Relaxed structures from a DFT study of atomic O adsorbed on Si-terminated tetragonal WSi2(112)

They can include metastable forms and reference structures, such as a clean host or a free molecule. Learned potentials proposed many of the starting structures, and made any amorphous part.

A slab (OSi60W24), relaxed in rev-vdW-DF2 with the first 48 atoms held:
85
Lattice="12.8777 0 0 -3.2607 9.6582 0 0 0 22.5" pbc="T T F"
Si 3.079 3.092 6
Si 9.518 3.092 6
Si -0.154 6.311 6
Si 6.285 6.311 6
Si 3.051 9.531 6
Si 9.49 9.531 6
Si 5.51 2.3 6.67
Si 11.949 2.3 6.67
Si 2.276 5.519 6.67
Si 8.715 5.519 6.67
Si -0.957 8.739 6.67
Si 5.482 8.739 6.67
W 1.479 1.485 7.322
W 7.918 1.485 7.322
W 4.685 4.705 7.322
W 11.124 4.705 7.322
W 1.451 7.924 7.322
W 7.89 7.924 7.322
Si 3.887 0.671 7.973
Si 10.326 0.671 7.973
Si 0.654 3.89 7.973
Si 7.093 3.89 7.973
Si 3.86 7.109 7.973
Si 10.299 7.109 7.973
Si 3.085 3.098 8.643
Si 9.524 3.098 8.643
Si -0.148 6.317 8.643
Si 6.29 6.317 8.643
Si 3.057 9.537 8.643
Si 9.496 9.537 8.643
W 5.493 2.283 9.294
W 11.932 2.283 9.294
W 2.26 5.503 9.294
W 8.699 5.503 9.294
W -0.973 8.722 9.294
W 5.465 8.722 9.294
Si 1.462 1.468 9.946
Si 7.901 1.468 9.946
Si 4.668 4.688 9.946
Si 11.107 4.688 9.946
Si 1.435 7.907 9.946
Si 7.874 7.907 9.946
Si 3.893 0.676 10.616
Si 10.332 0.676 10.616
Si 0.66 3.896 10.616
Si 7.099 3.896 10.616
Si 3.866 7.115 10.616
Si 10.304 7.115 10.616
W 3.075 3.083 11.282
W 9.509 3.087 11.269
W -0.151 6.323 11.322
W 6.278 6.303 11.275
W 3.049 9.534 11.266
W 9.482 9.525 11.278
Si 5.512 2.291 11.88
Si 11.94 2.282 11.876
Si 2.268 5.506 11.886
Si 8.707 5.513 11.877
Si -0.963 8.725 11.887
Si 5.481 8.735 11.877
Si 1.466 7.98 12.595
Si 1.432 1.47 12.744
Si 11.057 4.665 12.682
Si 7.874 1.472 12.768
Si 4.646 4.683 12.757
Si 7.854 7.91 12.752
W 3.918 0.704 13.179
W 10.353 0.696 13.183
W 0.684 3.915 13.175
W 7.127 3.921 13.182
W 3.89 7.134 13.183
W 10.352 7.133 13.202
Si 3.011 3.082 13.91
Si 9.455 3.097 13.899
Si 6.216 6.31 13.891
Si 2.969 9.51 13.895
Si 9.412 9.544 13.898
Si -0.361 6.107 14.035
Si 5.372 2.577 14.375
Si 11.807 2.575 14.367
Si 2.145 5.804 14.393
Si 8.581 5.785 14.377
Si -1.127 9.047 14.355
Si 5.345 8.986 14.367
O 0.834 6.586 15.167

A slab (OSi60W24), relaxed in rev-vdW-DF2 with the first 48 atoms held:
85
Lattice="12.8777 0 0 -3.2607 9.6582 0 0 0 22.5" pbc="T T F"
Si 3.079 3.092 6
Si 9.518 3.092 6
Si -0.154 6.311 6
Si 6.285 6.311 6
Si 3.051 9.531 6
Si 9.49 9.531 6
Si 5.51 2.3 6.67
Si 11.949 2.3 6.67
Si 2.276 5.519 6.67
Si 8.715 5.519 6.67
Si -0.957 8.739 6.67
Si 5.482 8.739 6.67
W 1.479 1.485 7.322
W 7.918 1.485 7.322
W 4.685 4.705 7.322
W 11.124 4.705 7.322
W 1.451 7.924 7.322
W 7.89 7.924 7.322
Si 3.887 0.671 7.973
Si 10.326 0.671 7.973
Si 0.654 3.89 7.973
Si 7.093 3.89 7.973
Si 3.86 7.109 7.973
Si 10.299 7.109 7.973
Si 3.085 3.098 8.643
Si 9.524 3.098 8.643
Si -0.148 6.317 8.643
Si 6.29 6.317 8.643
Si 3.057 9.537 8.643
Si 9.496 9.537 8.643
W 5.493 2.283 9.294
W 11.932 2.283 9.294
W 2.26 5.503 9.294
W 8.699 5.503 9.294
W -0.973 8.722 9.294
W 5.465 8.722 9.294
Si 1.462 1.468 9.946
Si 7.901 1.468 9.946
Si 4.668 4.688 9.946
Si 11.107 4.688 9.946
Si 1.435 7.907 9.946
Si 7.874 7.907 9.946
Si 3.893 0.676 10.616
Si 10.332 0.676 10.616
Si 0.66 3.896 10.616
Si 7.099 3.896 10.616
Si 3.866 7.115 10.616
Si 10.304 7.115 10.616
W 3.072 3.088 11.273
W 9.519 3.091 11.29
W -0.159 6.312 11.278
W 6.285 6.304 11.271
W 3.054 9.53 11.273
W 9.487 9.534 11.283
Si 5.51 2.294 11.886
Si 11.938 2.302 11.897
Si 2.27 5.522 11.883
Si 8.71 5.523 11.898
Si -0.958 8.74 11.881
Si 5.483 8.733 11.874
Si 1.487 1.468 12.691
Si 7.866 7.919 12.712
Si 7.9 1.457 12.777
Si 4.655 4.676 12.763
Si 11.124 4.744 12.758
Si 1.44 7.906 12.776
W 3.915 0.708 13.181
W 10.354 0.67 13.162
W 0.674 3.921 13.185
W 7.103 3.911 13.183
W 3.899 7.136 13.178
W 10.314 7.186 13.174
Si 3.058 3.064 13.89
Si 9.479 3.341 13.873
Si -0.145 6.308 13.902
Si 6.29 6.286 13.88
Si 3.054 9.522 13.885
Si 9.475 9.533 13.912
Si -0.665 2.207 14.438
Si 5.561 2.326 14.415
Si 2.42 5.478 14.389
Si -0.858 8.74 14.39
Si 5.584 8.693 14.393
Si 8.713 5.672 14.455
O 10.45 2.22 14.783
